Relaxed surfaces of Li2PdO6H6 (P-3)

Miller indices refer to the conventional cell with roughly a = 5.4 Å, c = 4.5 Å. A slab's termination, or an adsorbate's site, needn't be the most stable one. Unless it was free, the lattice is the bulk crystal's, which may come from another functional.

A (0001) slab (18 H, 6 Li, 18 O and 3 Pd atoms), relaxed in r2SCAN+rVV10:
45
Lattice="5.2766 0 0 -2.6383 4.5697 0 0 0 26.8635" pbc="T T F"
H -0.102 1.542 7.163
H 1.354 3.71 7.163
H -1.252 3.887 7.163
O -0.761 1.457 7.863
O 1.757 3.182 7.863
O -0.996 4.5 7.863
Li 2.638 1.523 8.639
Pd 0 0 8.983
Li 0 3.046 9.151
O 3.587 0.046 10.039
O 0.885 1.441 10.039
O 3.443 3.083 10.039
H 3.725 0.669 10.777
H 1.356 1.01 10.777
H 2.835 2.891 10.777
H -0.193 1.643 11.608
H 1.312 3.581 11.608
H -1.119 3.916 11.608
O -0.804 1.475 12.351
O 1.763 3.136 12.351
O -0.959 4.528 12.351
Li 2.638 1.523 13.241
Pd 0 0 13.432
Li 0 3.046 13.622
O 3.597 0.041 14.513
O 0.875 1.434 14.513
O 3.442 3.095 14.513
H 3.757 0.654 15.255
H 1.326 0.989 15.255
H 2.831 2.927 15.255
H -0.197 1.679 16.087
H 1.283 3.56 16.087
H -1.086 3.901 16.087
O -0.805 1.487 16.824
O 1.753 3.129 16.824
O -0.948 4.524 16.824
Li 2.638 1.523 17.712
Pd 0 0 17.88
Li 0 3.046 18.224
O 3.634 0.069 19.001
O 0.881 1.388 19.001
O 3.399 3.112 19.001
H 3.89 0.683 19.7
H 1.285 0.86 19.7
H 2.741 3.027 19.7

A (10-10) slab (18 H, 6 Li, 18 O and 3 Pd atoms), relaxed in r2SCAN+rVV10:
45
Lattice="4.4699 0 0 0 5.2766 0 0 0 26.7156" pbc="T T F"
H 3.414 3.036 6.58
O 0.888 1.696 7.266
O 3.38 3.612 7.353
Li 4.391 0.013 7.586
H 1.805 1.559 7.557
H 1.876 4.037 8.087
O 1.153 4.262 8.723
O 3.325 1.009 8.771
Pd 4.447 2.657 8.752
H 2.534 1.143 9.325
H 2.637 3.962 9.798
O 1.05 1.8 10.204
O 3.426 3.571 10.222
Li 0.178 5.27 10.345
H 1.768 2.422 10.417
H 2.655 0.192 11.695
Li 4.248 2.642 11.822
O 3.385 0.81 11.889
O 1.079 4.395 11.925
H 1.823 3.946 12.37
H 1.829 1.516 12.704
O 1.078 1.681 13.306
Pd 0 0 13.358
O 3.392 3.596 13.41
H 2.641 3.76 14.012
H 2.647 1.33 14.346
O 3.391 0.882 14.79
O 1.085 4.467 14.827
Li 0.221 2.634 14.893
H 1.815 5.085 15.02
H 2.702 2.854 16.299
Li 4.292 0.007 16.37
O 1.044 1.706 16.493
O 3.42 3.477 16.512
H 1.833 1.314 16.917
H 1.936 4.134 17.39
O 1.145 4.267 17.945
O 3.317 1.015 17.993
Pd 0.022 2.62 17.964
H 2.594 1.24 18.629
Li 0.079 5.263 19.13
H 2.665 3.718 19.158
O 1.089 1.665 19.363
O 3.581 3.581 19.449
H 1.056 2.241 20.135

A (10-12) slab (36 H, 12 Li, 36 O and 6 Pd atoms), relaxed in r2SCAN+rVV10:
90
Lattice="5.2766 0 0 0 10.1739 0 0 0 29.0398" pbc="T T F"
H 2.318 9.545 7.607
H 3.948 6.837 7.934
O 1.712 8.866 7.918
H 1.411 6.456 8.252
O 4.247 7.514 8.545
Li 0.001 9.054 8.825
H 5.067 4.448 9.196
O 1.691 6.365 9.17
Pd 2.612 8.096 9.521
O 3.594 9.833 9.765
O 4.48 4.744 9.9
H 1.424 2.515 10.202
H 4.129 2.15 10.271
Li 5.238 6.663 10.31
Li 2.616 5.145 10.52
O 0.953 8.61 10.501
O 1.622 3.389 10.557
H 4.03 9.774 10.637
H 1.134 9.467 10.948
O 3.463 7.212 11.098
H 2.52 0.547 11.161
O 4.382 2.17 11.201
Pd 5.255 3.924 11.536
O 0.861 5.689 11.842
O 1.852 0.651 11.863
H 2.857 7.333 11.853
H 4.165 8.625 12.126
Li 2.631 2.661 12.341
H 1.312 8.275 12.325
O 3.572 4.443 12.473
O 4.329 9.485 12.562
Li 0.012 1.102 12.659
H 1.359 5.617 12.676
H 3.72 5.325 12.862
O 0.799 3.078 13.146
H 5.088 6.553 13.172
O 1.779 8.218 13.18
Pd 2.645 9.99 13.506
O 3.511 1.583 13.844
H 0.199 3.243 13.898
O 4.476 6.737 13.911
H 1.517 4.515 14.182
H 3.945 4.204 14.338
O 0.959 0.329 14.446
Li 0 8.712 14.351
O 1.679 5.385 14.594
H 3.97 1.51 14.702
Li 2.638 7.176 14.689
H 1.121 1.199 14.858
H 2.439 2.471 15.142
O 3.439 9.151 15.129
O 4.404 4.131 15.196
Pd 5.27 5.898 15.534
O 1.839 2.636 15.894
O 0.86 7.67 15.86
H 2.827 9.335 15.868
H 4.195 0.389 16.178
H 1.279 0.097 16.364
Li 2.626 4.612 16.381
O 3.586 6.403 16.478
O 4.343 1.271 16.567
Li 0.007 3.053 16.699
H 1.326 7.613 16.714
H 3.75 7.263 16.913
O 1.777 0.025 17.198
O 0.787 5.063 17.176
H 5.058 8.555 17.187
Pd 2.66 1.791 17.504
O 3.533 3.544 17.838
H 0.119 5.167 17.879
O 4.452 8.676 17.942
H 1.504 6.421 18.092
H 3.885 6.114 18.403
Li 0.022 0.569 18.519
O 1.016 2.325 18.483
O 1.686 7.278 18.539
Li 2.677 9.225 18.73
H 1.214 3.199 18.838
H 3.786 3.564 18.769
O 3.435 0.97 19.14
O 4.321 6.055 19.275
Pd 0.026 7.792 19.519
H 2.848 1.266 19.844
O 0.947 9.523 19.87
Li 2.637 6.834 20.215
O 3.667 8.374 20.495
H 1.228 9.432 20.788
O 0.927 7.022 21.122
H 3.967 9.051 21.106
H 0.32 6.343 21.433

A (10-11) slab (24 H, 8 Li, 24 O and 4 Pd atoms), relaxed in r2SCAN+rVV10:
60
Lattice="5.2766 0 0 2.6383 6.3923 0 0 0 28.7759" pbc="T T F"
H 2.315 0.685 7.33
O 1.714 0.123 7.83
H 6.615 4.619 8.474
Li 5.276 0.6 8.615
O 6.885 5.451 8.871
H 4.13 4.221 8.971
O 3.575 1.641 9.268
Pd 5.242 6.303 9.597
O 4.33 4.552 9.855
H 4.015 1.86 10.111
H 2.492 2.941 10.32
O 0.941 0.715 10.358
H 1.123 1.668 10.512
Li 2.597 5.246 10.789
O 1.839 3.251 10.975
O 6.093 5.987 11.383
Li 5.281 3.944 11.543
H 4.167 1.259 11.89
O 4.329 2.21 12.046
H 5.496 6.364 12.058
H 1.306 0.987 12.202
O 3.508 4.764 12.551
Pd 2.644 2.978 12.787
O 1.777 1.194 13.031
H 3.976 4.961 13.384
O 6.236 3.764 13.52
H 7.723 6.011 13.535
H 6.398 4.72 13.636
Li 5.275 2.038 13.987
O 4.471 0.009 14.186
O 3.444 2.693 14.59
Li 2.64 0.664 14.789
H 4.155 4.375 15.14
H 2.83 3.083 15.241
O 4.317 5.33 15.256
H 6.578 4.133 15.392
O 0.861 1.508 15.745
Pd 2.633 6.116 15.989
O 7.045 4.331 16.225
H 1.332 1.715 16.574
O 3.585 0.492 16.73
H 5.057 2.73 16.718
H 3.748 1.443 16.886
Li 5.273 5.15 17.233
O 4.461 3.107 17.393
O 3.437 5.843 17.801
Li 2.679 3.848 17.987
H 1.515 1.034 18.264
O 1.697 1.987 18.418
H 2.785 6.154 18.456
H 3.9 0.842 18.665
O 6.224 4.543 18.921
Pd 5.312 2.792 19.179
O 4.34 1.061 19.508
H 6.424 4.873 19.805
O 3.668 3.643 19.904
Li 2.639 2.102 20.161
H 3.938 4.475 20.302
O 6.201 2.579 20.946
H 5.6 2.017 21.446
